Relaxed point defects in AgCd2AlTe4 (I-42m)

Each is one defect in a periodic cell, named by the atoms that it adds and removes. Nearby atoms may have rearranged, and its site needn't be the most stable one. Unless it was free, the lattice is the bulk crystal's, which may come from another functional.

Fe in place of one Al atom (Ag6Al5Cd12FeTe24, charge +1, atomic moments summing to 3.6 μB), relaxed in r2SCAN+rVV10:
48
Lattice="3.2152 -9.6457 -6.2629 3.2152 9.6457 -6.2629 9.6457 -3.2152 6.2629" pbc="T T T"
Cd 6.416 -3.222 -9.402
Cd 9.644 0.01 -9.378
Te 7.969 -4.879 -7.717
Te 4.917 -1.533 -7.697
Te 11.308 -1.55 -7.717
Te 7.946 1.528 -7.702
Te 4.892 4.875 -7.727
Al 6.433 -6.447 -6.277
Fe 6.437 0.001 -6.279
Al 12.867 -0.012 -6.261
Ag 3.228 -9.634 -6.242
Ag 9.642 -3.216 -6.234
Ag 3.231 3.207 -6.244
Te 7.962 -7.981 -4.79
Te 4.898 -4.895 -4.809
Te 11.327 -4.915 -4.788
Te 7.937 -1.508 -4.805
Te 14.399 -1.547 -4.77
Te 4.933 1.507 -4.806
Te 11.324 1.539 -4.8
Te 7.969 4.891 -4.803
Te 4.892 7.97 -4.776
Cd 3.203 0.004 -3.156
Cd 9.646 -6.453 -3.135
Cd 3.234 -6.421 -3.142
Cd 6.428 -3.214 -3.139
Cd 12.863 -3.247 -3.122
Cd 9.666 -0.01 -3.142
Cd 6.428 3.234 -3.135
Cd 12.857 3.215 -3.128
Cd 9.639 6.419 -3.13
Te 11.19 -8.118 -1.466
Te 8.104 -4.758 -1.49
Te 4.749 -1.668 -1.482
Te 11.201 -1.684 -1.453
Te 1.671 1.665 -1.483
Te 8.098 1.662 -1.485
Te 11.197 4.767 -1.458
Ag 6.435 -6.427 -0.023
Ag 12.866 -6.433 -0.015
Al 3.213 -3.205 -0.005
Al 9.63 -3.216 -0.003
Ag 6.42 0.001 -0.007
Al 9.649 3.206 -0.033
Te 11.178 -4.765 1.457
Te 8.088 -1.681 1.468
Te 11.175 1.665 1.47
Cd 9.633 -0.014 3.125

Fe in place of one Al atom (Ag6Al5Cd12FeTe24, charge +3, atomic moments summing to 2.3 μB), relaxed in r2SCAN+rVV10:
48
Lattice="3.2152 -9.6457 -6.2629 3.2152 9.6457 -6.2629 9.6457 -3.2152 6.2629" pbc="T T T"
Cd 6.417 -3.234 -9.403
Te 7.99 -4.865 -7.712
Te 11.31 -1.562 -7.724
Te 4.938 -1.521 -7.671
Te 7.914 1.515 -7.663
Te 4.867 4.871 -7.738
Al 6.449 -6.445 -6.279
Ag 3.246 -3.208 -6.256
Fe 6.438 -0.004 -6.252
Ag 9.67 -3.211 -6.229
Ag 3.234 3.209 -6.234
Te 7.97 -7.982 -4.774
Te 4.898 -4.9 -4.809
Te 11.332 -4.903 -4.77
Te 14.41 -1.569 -4.788
Te 7.933 -1.517 -4.82
Te 4.931 1.505 -4.827
Te 11.308 1.531 -4.83
Te 7.948 4.885 -4.824
Te 4.89 7.97 -4.783
Cd 3.203 -6.408 -3.156
Cd 3.189 -0.012 -3.166
Cd 6.438 -9.636 -3.115
Cd 9.654 -6.44 -3.126
Cd 6.415 -3.217 -3.132
Cd 12.859 -3.225 -3.107
Cd 9.664 0 -3.147
Cd 6.43 3.229 -3.133
Cd 12.837 3.214 -3.146
Cd 9.642 6.401 -3.142
Te 11.207 -8.099 -1.451
Te 8.091 -4.76 -1.485
Te 11.199 -1.667 -1.451
Te 4.764 -1.641 -1.48
Te 1.682 1.663 -1.486
Te 8.09 1.654 -1.479
Te 11.203 4.763 -1.44
Al 9.661 -9.661 -0.015
Ag 6.427 -6.43 -0.022
Al 3.205 -3.203 -0.043
Al 9.625 -3.209 -0.012
Ag 0.038 0.012 0.002
Ag 6.429 0.008 0.013
Al 9.639 3.2 -0.02
Te 11.175 -4.774 1.438
Te 8.081 -1.686 1.472
Te 11.181 1.655 1.479
Cd 9.618 -0.009 3.127

Fe in place of one Al atom (Ag6Al5Cd12FeTe24, charge -3, atomic moments summing to 2.2 μB), relaxed in r2SCAN+rVV10:
48
Lattice="3.2152 -9.6457 -6.2629 3.2152 9.6457 -6.2629 9.6457 -3.2152 6.2629" pbc="T T T"
Ag 6.406 -0.03 -12.472
Cd 6.345 -3.182 -9.383
Te 7.943 -4.872 -7.734
Te 4.893 -1.525 -7.732
Te 11.298 -1.537 -7.746
Te 7.941 1.505 -7.711
Te 4.913 4.871 -7.73
Al 6.416 -6.394 -6.254
Fe 6.418 -0.023 -6.309
Al 12.834 -0.012 -6.255
Ag 9.612 3.181 -6.304
Ag 9.596 -3.178 -6.201
Ag 3.275 3.182 -6.183
Al 6.438 6.417 -6.244
Te 7.994 -7.966 -4.845
Te 11.314 -4.888 -4.826
Te 4.9 -4.837 -4.794
Te 7.918 -1.5 -4.843
Te 14.391 -1.511 -4.77
Te 4.942 1.481 -4.839
Te 11.305 1.525 -4.776
Te 7.953 4.855 -4.766
Te 4.917 7.953 -4.76
Cd 9.638 -6.409 -3.151
Cd 9.619 -0.126 -3.167
Cd 6.411 -9.542 -3.111
Cd 3.322 -6.448 -3.11
Cd 12.883 -3.273 -3.115
Cd 6.54 -3.166 -3.144
Cd 3.279 0.106 -3.137
Cd 6.318 3.161 -3.141
Cd 12.879 3.191 -3.129
Cd 9.628 6.426 -3.136
Te 11.151 -8.12 -1.479
Te 4.736 -1.712 -1.483
Te 11.219 -1.682 -1.454
Te 8.132 1.674 -1.519
Te 11.182 4.739 -1.474
Te 8.12 -4.768 -1.432
Te 1.656 1.668 -1.424
Ag 12.845 -6.403 -0.075
Ag 6.456 -0.021 -0.065
Al 9.691 -3.224 0.011
Al 9.631 3.195 -0.011
Te 11.179 1.656 1.444
Te 11.213 -4.744 1.511
Te 8.117 -1.688 1.468
Cd 9.654 0.002 3.143

Fe in place of one Al atom (Ag6Al5Cd12FeTe24, charge -2, atomic moments summing to 2.8 μB), relaxed in r2SCAN+rVV10:
48
Lattice="3.2152 -9.6457 -6.2629 3.2152 9.6457 -6.2629 9.6457 -3.2152 6.2629" pbc="T T T"
Ag 6.411 -0.021 -12.47
Cd 6.337 -3.167 -9.371
Te 11.312 -1.53 -7.757
Te 7.948 -4.859 -7.735
Te 4.91 -1.51 -7.704
Te 7.949 1.516 -7.706
Te 4.908 4.871 -7.739
Al 6.423 -6.392 -6.263
Fe 6.435 -0.003 -6.261
Al 12.846 -0.013 -6.257
Al 6.435 6.421 -6.258
Ag 9.62 -3.181 -6.221
Ag 3.26 3.187 -6.205
Te 7.983 -7.969 -4.842
Te 4.896 -4.853 -4.798
Te 11.318 -4.895 -4.821
Te 7.949 -1.521 -4.819
Te 14.379 -1.52 -4.765
Te 4.917 1.507 -4.813
Te 11.311 1.522 -4.782
Te 7.957 4.865 -4.782
Te 4.913 7.945 -4.766
Cd 9.636 -6.424 -3.157
Cd 6.523 -3.181 -3.155
Cd 9.621 -0.11 -3.158
Cd 6.392 -9.551 -3.112
Cd 3.315 -6.465 -3.114
Cd 12.893 -3.293 -3.097
Cd 3.256 0.093 -3.141
Cd 6.323 3.181 -3.147
Cd 12.874 3.188 -3.131
Cd 9.625 6.417 -3.135
Te 11.163 -8.114 -1.477
Te 4.739 -1.705 -1.493
Te 11.215 -1.691 -1.452
Te 8.124 1.679 -1.518
Te 11.185 4.739 -1.468
Te 8.128 -4.769 -1.445
Te 1.65 1.678 -1.428
Ag 6.407 -6.461 -0.052
Ag 12.866 -6.402 -0.075
Ag 6.447 -0.02 -0.064
Al 9.682 -3.23 0.008
Al 9.628 3.191 -0.008
Te 11.202 -4.754 1.503
Te 8.112 -1.694 1.467
Te 11.175 1.659 1.45
Cd 9.648 -0.003 3.137

Fe in place of one Al atom (Ag6Al5Cd12FeTe24, atomic moments summing to 4.3 μB), relaxed in r2SCAN+rVV10:
48
Lattice="3.2152 -9.6457 -6.2629 3.2152 9.6457 -6.2629 9.6457 -3.2152 6.2629" pbc="T T T"
Ag 6.433 -0.005 -12.507
Cd 6.404 -3.214 -9.392
Te 7.961 -4.886 -7.727
Te 4.916 -1.527 -7.699
Te 11.329 -1.54 -7.729
Te 7.948 1.521 -7.71
Te 4.899 4.885 -7.729
Al 6.43 -6.435 -6.264
Ag 9.649 -3.213 -6.252
Fe 6.436 0.002 -6.255
Ag 3.22 3.209 -6.252
Al 12.871 -0.012 -6.248
Te 7.968 -7.979 -4.801
Te 4.896 -4.889 -4.801
Te 11.326 -4.908 -4.795
Te 7.96 -1.527 -4.811
Te 14.403 -1.548 -4.768
Te 4.91 1.525 -4.809
Te 11.324 1.536 -4.8
Te 7.965 4.887 -4.801
Te 4.897 7.965 -4.774
Cd 6.432 -9.627 -3.114
Cd 3.241 -6.428 -3.129
Cd 9.64 -6.442 -3.138
Cd 6.441 -3.204 -3.141
Cd 12.863 -3.25 -3.114
Cd 3.205 0.023 -3.147
Cd 9.659 -0.025 -3.144
Cd 6.407 3.222 -3.136
Cd 12.864 3.204 -3.125
Cd 9.641 6.418 -3.133
Te 11.179 -8.119 -1.472
Te 8.107 -4.753 -1.483
Te 4.743 -1.673 -1.486
Te 11.191 -1.69 -1.46
Te 1.668 1.673 -1.468
Te 8.108 1.669 -1.494
Te 11.191 4.751 -1.467
Ag 6.433 -6.432 -0.026
Ag 12.858 -6.433 -0.022
Al 3.216 -3.207 0.001
Al 9.641 -3.221 0.004
Ag 6.43 -0.006 -0.026
Al 9.643 3.204 -0.018
Te 11.18 -4.761 1.468
Te 8.097 -1.684 1.465
Te 11.174 1.669 1.466
Cd 9.637 -0.01 3.128

Fe in place of one Al atom (Ag6Al5Cd12FeTe24, charge +2, atomic moments summing to 2.9 μB), relaxed in r2SCAN+rVV10:
48
Lattice="3.2152 -9.6457 -6.2629 3.2152 9.6457 -6.2629 9.6457 -3.2152 6.2629" pbc="T T T"
Cd 6.418 -3.24 -9.396
Cd 9.647 -0.013 -9.362
Te 7.979 -4.883 -7.71
Te 11.314 -1.564 -7.708
Te 4.929 -1.531 -7.674
Te 7.941 1.528 -7.678
Te 4.883 4.887 -7.73
Ag 3.238 -9.628 -6.25
Al 6.443 -6.468 -6.278
Ag 3.231 -3.219 -6.271
Fe 6.441 0.002 -6.27
Al 12.871 -0.024 -6.251
Ag 9.651 -3.217 -6.226
Ag 3.233 3.221 -6.239
Te 7.959 -7.991 -4.764
Te 4.897 -4.906 -4.814
Te 11.324 -4.918 -4.781
Te 14.409 -1.57 -4.761
Te 7.944 -1.503 -4.819
Te 4.94 1.516 -4.833
Te 11.321 1.546 -4.813
Te 7.971 4.899 -4.818
Te 4.881 7.977 -4.769
Cd 3.195 -0.004 -3.18
Cd 9.655 -6.459 -3.122
Cd 3.208 -6.417 -3.137
Cd 12.849 -3.251 -3.109
Cd 6.415 -3.214 -3.147
Cd 9.667 0.009 -3.143
Cd 6.439 3.241 -3.144
Cd 12.846 3.219 -3.136
Cd 9.644 6.41 -3.135
Te 8.098 -4.754 -1.497
Te 11.201 -1.671 -1.453
Te 4.752 -1.648 -1.493
Te 1.679 1.659 -1.498
Te 8.085 1.658 -1.483
Te 11.202 4.771 -1.459
Te 11.199 -8.126 -1.449
Ag 6.438 -6.422 -0.026
Al 3.21 -3.192 -0.011
Al 9.618 -3.199 -0.01
Ag 6.413 0.008 0.004
Al 9.647 3.207 -0.041
Te 11.175 -4.768 1.429
Te 8.079 -1.676 1.47
Te 11.174 1.667 1.468
Cd 9.633 -0.015 3.121

V in place of one Al atom (Ag6Al5Cd12Te24V, charge +2), relaxed in r2SCAN+rVV10:
48
Lattice="3.2152 -9.6457 -6.2629 3.2152 9.6457 -6.2629 9.6457 -3.2152 6.2629" pbc="T T T"
Cd 6.465 -3.268 -9.433
Te 7.97 -4.89 -7.705
Te 11.329 -1.548 -7.708
Te 7.885 1.489 -7.678
Te 4.885 4.888 -7.71
Te 4.958 -1.508 -7.646
Al 6.435 -6.461 -6.266
Ag 9.678 -3.239 -6.26
V 6.442 -0.009 -6.243
Te 7.963 -7.968 -4.772
Te 4.909 -4.886 -4.82
Te 11.336 -4.922 -4.778
Te 14.428 -1.559 -4.781
Te 7.949 -1.496 -4.841
Te 4.948 1.486 -4.847
Te 11.316 1.542 -4.833
Te 7.951 4.894 -4.824
Te 4.875 7.995 -4.786
Cd 3.182 -6.355 -3.174
Cd 12.842 -3.207 -3.154
Cd 6.481 -9.68 -3.136
Cd 9.652 -6.447 -3.122
Cd 6.394 -3.237 -3.106
Cd 3.147 -0.038 -3.121
Cd 9.73 0.03 -3.101
Cd 12.845 3.201 -3.126
Cd 6.467 3.263 -3.103
Cd 9.637 6.409 -3.137
Te 11.195 -8.119 -1.477
Te 8.099 -4.757 -1.5
Te 4.759 -1.646 -1.478
Te 8.094 1.645 -1.48
Te 1.675 1.686 -1.495
Te 11.191 4.759 -1.476
Te 11.198 -1.711 -1.443
Al 9.673 -9.653 0.008
Ag 6.426 -6.414 -0.012
Ag 12.842 -6.449 0.007
Al 3.207 -3.182 -0.005
Al 9.606 -3.221 0.015
Ag 6.417 0.009 0.018
Ag 12.847 0.007 0.003
Al 9.652 3.21 -0.034
Te 11.17 -4.772 1.445
Te 8.077 -1.681 1.471
Te 11.167 1.672 1.475
Cd 9.624 -0.015 3.117
Ag 9.657 -3.207 6.232

V in place of one Al atom (Ag6Al5Cd12Te24V, atomic moments summing to 1.8 μB), relaxed in r2SCAN+rVV10:
48
Lattice="3.2152 -9.6457 -6.2629 3.2152 9.6457 -6.2629 9.6457 -3.2152 6.2629" pbc="T T T"
Cd 6.421 -3.22 -9.401
Te 7.962 -4.887 -7.727
Te 4.894 -1.552 -7.725
Te 11.322 -1.54 -7.738
Te 7.978 1.551 -7.743
Te 4.896 4.886 -7.736
Al 6.431 -6.435 -6.265
Ag 9.658 -3.225 -6.264
Ag 16.071 -3.219 -6.256
Al 12.862 -0.008 -6.259
Ag 3.212 3.227 -6.256
V 6.441 0.004 -6.24
Te 7.975 -7.973 -4.806
Te 4.896 -4.891 -4.804
Te 11.326 -4.907 -4.797
Te 7.991 -1.565 -4.774
Te 14.392 -1.547 -4.784
Te 11.322 1.535 -4.8
Te 4.872 1.555 -4.774
Te 7.962 4.888 -4.796
Te 4.894 7.966 -4.788
Cd 6.438 -9.633 -3.137
Cd 3.224 -6.424 -3.147
Cd 9.641 -6.436 -3.137
Cd 6.433 -3.226 -3.123
Cd 12.861 -3.242 -3.126
Cd 3.194 0.007 -3.128
Cd 9.677 -0.025 -3.129
Cd 6.419 3.222 -3.12
Cd 12.857 3.205 -3.128
Cd 9.64 6.424 -3.137
Te 11.176 -8.117 -1.476
Te 8.114 -4.758 -1.471
Te 4.746 -1.678 -1.478
Te 11.201 -1.694 -1.454
Te 1.664 1.677 -1.465
Te 8.118 1.667 -1.487
Te 11.185 4.753 -1.473
Ag 6.434 -6.423 -0.011
Ag 12.849 -6.441 -0.014
Al 3.213 -3.213 0
Al 9.644 -3.219 0.008
Ag 6.432 -0.003 -0.023
Al 9.646 3.208 -0.015
Te 11.179 -4.764 1.47
Te 8.1 -1.681 1.466
Te 11.175 1.674 1.468
Cd 9.64 -0.006 3.128

V in place of one Al atom (Ag6Al5Cd12Te24V, charge -2, atomic moments summing to 3 μB), relaxed in r2SCAN+rVV10:
48
Lattice="3.2152 -9.6457 -6.2629 3.2152 9.6457 -6.2629 9.6457 -3.2152 6.2629" pbc="T T T"
Cd 6.311 -3.2 -9.436
Te 4.803 -1.613 -7.78
Te 11.281 -1.542 -7.752
Te 8.092 1.627 -7.798
Te 7.91 -4.832 -7.745
Te 4.922 4.865 -7.722
V 6.438 0.026 -6.403
Al 6.409 -6.366 -6.257
Al 12.82 -0.024 -6.261
Ag 9.554 -3.161 -6.223
Ag 16.032 -3.238 -6.186
Ag 3.313 3.154 -6.199
Al 6.433 6.419 -6.231
Te 8.025 -7.942 -4.902
Te 11.283 -4.895 -4.874
Te 4.903 -4.798 -4.804
Te 7.929 -1.511 -4.759
Te 14.367 -1.507 -4.757
Te 11.314 1.507 -4.758
Te 7.956 4.865 -4.757
Te 4.907 7.956 -4.757
Te 4.923 1.49 -4.726
Cd 6.463 -9.546 -3.185
Cd 3.314 -6.42 -3.156
Cd 9.644 -6.42 -3.168
Cd 12.855 -3.306 -3.159
Cd 6.528 -3.198 -3.092
Cd 9.657 -0.139 -3.124
Cd 3.225 0.098 -3.069
Cd 6.328 3.205 -3.102
Cd 12.873 3.178 -3.111
Cd 9.631 6.422 -3.12
Te 11.129 -8.142 -1.495
Te 4.737 -1.711 -1.463
Te 8.142 1.676 -1.538
Te 11.186 4.737 -1.458
Te 8.174 -4.772 -1.422
Te 11.261 -1.71 -1.433
Te 1.615 1.698 -1.387
Ag 12.776 -6.438 -0.06
Ag 6.489 -0.032 -0.088
Ag 6.462 -6.41 0.023
Al 9.716 -3.231 0.027
Al 9.623 3.182 -0.018
Te 11.166 1.613 1.403
Te 11.21 -4.755 1.544
Te 8.118 -1.706 1.469
Cd 9.646 -0.005 3.133

V in place of one Al atom (Ag6Al5Cd12Te24V, charge -1, atomic moments summing to 2.5 μB), relaxed in r2SCAN+rVV10:
48
Lattice="3.2152 -9.6457 -6.2629 3.2152 9.6457 -6.2629 9.6457 -3.2152 6.2629" pbc="T T T"
Ag 6.414 -0.012 -12.492
Cd 6.379 -3.23 -9.402
Te 4.729 -1.706 -7.76
Te 7.953 -4.883 -7.731
Te 11.3 -1.555 -7.733
Te 8.104 1.668 -7.699
Te 4.913 4.894 -7.722
V 6.404 -0.033 -6.459
Al 6.419 -6.421 -6.266
Ag 9.595 -3.186 -6.225
Al 12.836 -0.036 -6.244
Ag 3.28 3.195 -6.211
Te 7.979 -7.977 -4.833
Te 4.899 -4.885 -4.788
Te 11.298 -4.905 -4.831
Te 7.951 -1.506 -4.791
Te 14.39 -1.539 -4.75
Te 4.936 1.52 -4.79
Te 11.333 1.53 -4.771
Te 7.964 4.899 -4.77
Te 4.897 7.966 -4.755
Cd 9.635 -6.436 -3.157
Cd 6.475 -3.186 -3.154
Cd 6.423 -9.582 -3.111
Cd 3.273 -6.444 -3.105
Cd 12.838 -3.272 -3.128
Cd 9.646 -0.064 -3.146
Cd 3.247 0.062 -3.147
Cd 6.381 3.204 -3.133
Cd 12.872 3.203 -3.111
Te 11.126 -8.168 -1.499
Te 8.165 -4.714 -1.487
Te 4.744 -1.687 -1.482
Te 11.23 -1.663 -1.451
Te 1.658 1.667 -1.452
Te 8.126 1.676 -1.506
Te 11.183 4.749 -1.464
Ag 6.449 -0.01 -0.052
Ag 12.738 -6.535 0.029
Ag 6.531 -6.33 0.035
Al 3.222 -3.202 0.018
Al 9.691 -3.2 0.004
Al 9.634 3.2 -0.012
Te 11.175 1.649 1.437
Te 11.185 -4.746 1.503
Te 8.113 -1.684 1.46
Cd 6.431 -3.208 3.135
Cd 9.654 -0.009 3.127

V in place of one Al atom (Ag6Al5Cd12Te24V, charge +1, atomic moments summing to 1 μB), relaxed in r2SCAN+rVV10:
48
Lattice="3.2152 -9.6457 -6.2629 3.2152 9.6457 -6.2629 9.6457 -3.2152 6.2629" pbc="T T T"
Cd 6.446 -3.245 -9.402
Te 7.974 -4.895 -7.711
Te 4.935 -1.523 -7.693
Te 11.327 -1.548 -7.713
Te 7.932 1.517 -7.738
Te 4.887 4.887 -7.719
Al 6.433 -6.452 -6.266
Ag 9.671 -3.24 -6.253
V 6.449 0.009 -6.242
Te 7.968 -7.976 -4.79
Te 4.9 -4.888 -4.818
Te 11.338 -4.914 -4.78
Te 14.406 -1.553 -4.775
Te 7.969 -1.526 -4.793
Te 4.912 1.518 -4.791
Te 11.32 1.541 -4.816
Te 7.959 4.897 -4.815
Te 4.881 7.978 -4.783
Cd 3.204 -6.383 -3.159
Cd 6.462 -9.662 -3.13
Cd 9.644 -6.444 -3.133
Cd 6.414 -3.227 -3.128
Cd 12.855 -3.225 -3.122
Cd 3.169 -0.016 -3.136
Cd 9.702 0 -3.121
Cd 6.445 3.246 -3.121
Cd 12.85 3.201 -3.126
Cd 9.636 6.418 -3.137
Te 11.186 -8.12 -1.48
Te 8.099 -4.758 -1.494
Te 4.753 -1.662 -1.483
Te 1.671 1.676 -1.481
Te 8.11 1.66 -1.489
Te 11.189 4.759 -1.475
Te 11.191 -1.7 -1.442
Al 9.661 -9.652 0.01
Ag 6.429 -6.421 -0.014
Ag 12.843 -6.446 -0.006
Al 3.208 -3.194 -0.006
Al 9.616 -3.224 0.011
Ag 6.426 0.008 -0.008
Ag 12.847 0.008 0.007
Al 9.651 3.212 -0.026
Te 11.167 -4.773 1.453
Te 8.085 -1.679 1.466
Te 11.173 1.677 1.474
Cd 9.635 -0.015 3.121
Ag 9.647 -3.211 6.253
